Relaxed surfaces of GaMnCo2 (Fm-3m)

Miller indices refer to the conventional cell with roughly a = 5.7 Å. A slab's termination, or an adsorbate's site, needn't be the most stable one. Unless it was free, the lattice is the bulk crystal's, which may come from another functional.

A (110) slab (10 Co, 5 Ga and 5 Mn atoms, net moment 24 μB), relaxed in RPBE:
20
Lattice="4.0791 0 0 0 5.7688 0 0 0 22.4383" pbc="T T F"
Ga 0 0 7.039
Mn 0 2.884 7.143
Co 2.04 1.386 7.193
Co 2.04 4.383 7.193
Mn 2.04 0 9.177
Co 0 1.428 9.172
Ga 2.04 2.884 9.18
Co 0 4.34 9.172
Ga 0 0 11.219
Co 2.04 1.444 11.219
Mn 0 2.884 11.219
Co 2.04 4.324 11.219
Mn 2.04 0 13.261
Co 0 1.428 13.266
Ga 2.04 2.884 13.259
Co 0 4.34 13.266
Co 2.04 1.386 15.245
Co 2.04 4.383 15.245
Mn 0 2.884 15.295
Ga 0 0 15.399

A (110) slab with O added as an adsorbate (20 Co, 10 Ga, 10 Mn and 1 O atoms, net moment 47.2 μB), relaxed in RPBE with the first 24 atoms held:
41
Lattice="4.0791 5.7688 0 -4.0791 5.7688 0 0 0 22.4383" pbc="T T F"
Ga 0 0 5.789
Ga 0 5.769 5.789
Mn 0 2.884 5.893
Co -2.04 4.383 5.943
Co 2.04 4.383 5.943
Co -2.04 7.155 5.943
Co 2.04 7.155 5.943
Mn 0 8.653 5.893
Co 0 1.428 7.922
Ga -2.04 2.884 7.93
Ga 2.04 2.884 7.93
Co 0 4.34 7.922
Mn -2.04 5.769 7.927
Mn 2.04 5.769 7.927
Co 0 7.197 7.922
Co 0 10.109 7.922
Ga 0 0 9.969
Mn 0 2.884 9.969
Co -2.04 4.324 9.969
Co 2.04 4.324 9.969
Ga 0 5.769 9.969
Co -2.04 7.213 9.969
Co 2.04 7.213 9.969
Mn 0 8.653 9.969
Co 0.006 1.445 12.043
Ga -2.034 2.884 12.005
Co 0.006 4.324 12.043
Mn -2.036 5.773 12.015
Mn 2.043 5.765 12.015
Co 0.003 7.207 12.007
Ga -2.027 8.653 11.975
Co 0.003 10.099 12.007
Co -2.004 4.38 14.002
Co 2.075 7.158 14.002
Mn -0.069 2.884 14.094
Co 1.998 4.332 14.058
Ga -0.015 5.831 14.108
Co -2.081 7.205 14.058
Mn 0.061 8.653 14.057
Ga -0.015 11.475 14.108
O 1.441 2.886 15.142

A (110) slab with O added as an adsorbate (20 Co, 10 Ga, 10 Mn and 1 O atoms, net moment 48.1 μB), relaxed in RPBE with the first 24 atoms held:
41
Lattice="4.0791 5.7688 0 -4.0791 5.7688 0 0 0 22.4383" pbc="T T F"
Ga 0 0 5.789
Ga 0 5.769 5.789
Mn 0 2.884 5.893
Co -2.04 4.383 5.943
Co 2.04 4.383 5.943
Co -2.04 7.155 5.943
Co 2.04 7.155 5.943
Mn 0 8.653 5.893
Co 0 1.428 7.922
Ga -2.04 2.884 7.93
Ga 2.04 2.884 7.93
Co 0 4.34 7.922
Mn -2.04 5.769 7.927
Mn 2.04 5.769 7.927
Co 0 7.197 7.922
Co 0 10.109 7.922
Ga 0 0 9.969
Mn 0 2.884 9.969
Co -2.04 4.324 9.969
Co 2.04 4.324 9.969
Ga 0 5.769 9.969
Co -2.04 7.213 9.969
Co 2.04 7.213 9.969
Mn 0 8.653 9.969
Co 0.013 1.444 12.023
Ga -2.04 2.884 12.021
Ga 2.04 2.884 11.971
Co 0.013 4.324 12.023
Mn -2.04 5.745 12.008
Mn 2.04 5.793 12.009
Co -0.013 7.213 12.023
Co -0.013 10.093 12.023
Co -2.04 4.357 14.009
Co 2.04 4.43 14.03
Co -2.04 7.108 14.03
Co 2.04 7.181 14.009
Ga 0 0 14.104
Ga 0 5.769 14.104
Mn 0.033 2.884 14.154
Mn -0.033 8.653 14.154
O 2.04 2.884 15.082

A (110) slab (20 Co, 10 Ga and 10 Mn atoms, net moment 48.1 μB), relaxed in RPBE with the first 24 atoms held:
40
Lattice="4.0791 5.7688 0 -4.0791 5.7688 0 0 0 22.4383" pbc="T T F"
Ga 0 0 5.789
Ga 0 5.769 5.789
Mn 0 2.884 5.893
Co -2.04 4.383 5.943
Co 2.04 4.383 5.943
Co -2.04 7.155 5.943
Co 2.04 7.155 5.943
Mn 0 8.653 5.893
Co 0 1.428 7.922
Ga -2.04 2.884 7.93
Ga 2.04 2.884 7.93
Co 0 4.34 7.922
Mn -2.04 5.769 7.927
Mn 2.04 5.769 7.927
Co 0 7.197 7.922
Co 0 10.109 7.922
Ga 0 0 9.969
Mn 0 2.884 9.969
Co -2.04 4.324 9.969
Co 2.04 4.324 9.969
Ga 0 5.769 9.969
Co -2.04 7.213 9.969
Co 2.04 7.213 9.969
Mn 0 8.653 9.969
Co 0.001 1.429 12.017
Ga -2.04 2.884 12.009
Co 0.001 4.34 12.017
Mn -2.039 5.768 12.009
Mn 2.04 5.769 12.009
Co 0 7.196 12.017
Ga -2.038 8.653 12.011
Co 0 10.11 12.017
Mn 0 2.884 14.046
Co -2.038 4.382 13.994
Co 2.039 4.383 13.995
Co -2.04 7.155 13.995
Co 2.042 7.156 13.994
Mn 0.001 8.653 14.047
Ga 0 5.772 14.145
Ga 0 11.535 14.145
